Relaxed structures: I41/amd Sn(100) on P63/mmc MnSb(10-10)

4 cells of Sn(100) on 3 of MnSb(10-10), with [010] along [0001]; the film is strained by −1.3% and −2.9% in the plane and +1.3% along its normal. The learned potential PET-MAD placed the film on the substrate, for up to three pairs of terminations. DFT then relaxed up to 6 Å on each side of the interface, with the rest of the substrate held and the rest of the film rigid, and the same atoms of each slab alone.

The strained slab of I41/amd Sn(100) alone (Sn32), relaxed in r2SCAN+rVV10:
32
Lattice="0 5.7632 0 -12.374 0 0 0 0 22.4" pbc="T T F"
Sn -9.864 2.471 6.737
Sn -6.772 2.47 6.745
Sn -3.678 2.471 6.737
Sn -0.585 2.472 6.74
Sn -11.072 5.352 6.735
Sn -7.979 5.352 6.746
Sn -4.885 5.353 6.731
Sn -1.792 5.354 6.751
Sn -9.494 2.471 9.664
Sn -6.4 2.472 9.669
Sn -3.307 2.472 9.664
Sn -0.214 2.472 9.666
Sn -11.445 5.353 9.662
Sn -8.351 5.352 9.669
Sn -5.258 5.353 9.659
Sn -2.164 5.353 9.672
Sn -9.352 2.472 12.688
Sn -6.258 2.472 12.688
Sn -3.165 2.472 12.688
Sn -0.071 2.472 12.688
Sn -11.584 5.35 12.684
Sn -8.491 5.35 12.684
Sn -5.397 5.35 12.684
Sn -2.304 5.35 12.684
Sn -10.005 2.475 15.625
Sn -6.912 2.475 15.625
Sn -3.818 2.475 15.625
Sn -0.725 2.475 15.625
Sn -10.948 5.357 15.624
Sn -7.855 5.357 15.624
Sn -4.761 5.357 15.624
Sn -1.668 5.357 15.624
